Relaxed surfaces of Lu2Mn2O7 (Fd-3m)

Miller indices refer to the conventional cell with roughly a = 9.8 Å. A slab's termination, or an adsorbate's site, needn't be the most stable one. Unless it was free, the lattice is the bulk crystal's, which may come from another functional.

A (211) slab (16 Lu, 16 Mn and 56 O atoms, net moment 48 μB), relaxed in r2SCAN with the first 32 atoms held:
88
Lattice="6.9272 0 0 0 16.968 0 0 0 23.2388" pbc="T T F"
O 1.732 2.377 9.012
O 1.732 6.619 9.012
Lu 1.732 0 9.374
Mn 5.195 0 9.374
O 5.195 6.363 9.374
Mn 1.732 8.484 9.374
Lu 5.195 8.484 9.374
O 5.195 10.605 9.374
O 1.732 10.349 9.736
O 1.732 14.591 9.736
O 3.777 3.279 10.193
O 6.614 3.279 10.193
O 3.777 16.005 10.193
O 6.614 16.005 10.193
Lu 0 5.656 10.374
Lu 3.464 5.656 10.374
Mn 0 14.14 10.374
Mn 3.464 14.14 10.374
O 0.313 8.033 10.555
O 3.15 8.033 10.555
O 0.313 12.275 10.555
O 3.15 12.275 10.555
O 5.195 0.963 11.012
O 5.195 13.689 11.012
O 1.732 0.707 11.374
Lu 1.732 2.828 11.374
Mn 5.195 2.828 11.374
O 1.732 4.949 11.374
Mn 1.732 11.312 11.374
Lu 5.195 11.312 11.374
O 5.195 4.693 11.736
O 5.195 8.935 11.736
O 3.197 5.768 6.245
O 0.973 6.879 6.208
Mn 6.862 8.081 6.644
Lu 3.694 0.326 6.691
O 3.044 2.307 6.686
O 0.498 2.441 6.674
O 5.313 7.552 6.9
O 5.199 12.192 7.153
O 2.082 16.162 7.213
O 1.719 12.037 7.255
Lu 5.026 5.338 7.404
Mn 1.917 5.664 7.388
Mn 5.151 13.967 7.599
Lu 1.753 14.122 7.623
O 5.08 15.856 7.652
O 5.197 3.225 7.802
O 0.309 4.769 7.988
O 0.257 9.098 8.033
O 3.171 8.998 8.225
Mn 0.028 2.776 8.255
Lu 3.368 11.165 8.341
Mn 3.442 2.799 8.36
O 3.13 4.662 8.373
Lu 0.016 11.426 8.396
O 3.612 13.669 8.547
O 6.767 13.74 8.511
O 3.774 0.961 8.675
O 6.592 0.953 8.655
O 0.31 10.351 12.073
O 3.128 10.359 12.093
O 3.303 14.54 12.237
O 0.149 14.611 12.201
Lu 6.832 0.147 12.407
O 6.594 6.65 12.376
Mn 6.906 8.513 12.388
Lu 3.48 16.854 12.352
O 6.633 2.313 12.523
Mn 3.491 8.536 12.491
O 3.722 2.215 12.716
O 3.772 6.544 12.756
O 1.733 8.086 12.946
O 1.616 12.424 13.096
Lu 5.217 14.157 13.126
Mn 1.687 14.313 13.149
Lu 1.561 5.972 13.344
Mn 5.378 5.649 13.359
O 5.545 12.118 13.535
O 5.183 16.243 13.493
O 1.736 16.088 13.595
O 1.843 3.753 13.843
Mn 3.393 3.231 14.104
O 3.96 8.867 14.074
O 6.508 9.005 14.063
Lu 0.23 10.986 14.057
O 4.422 4.442 14.538
O 6.659 5.538 14.502
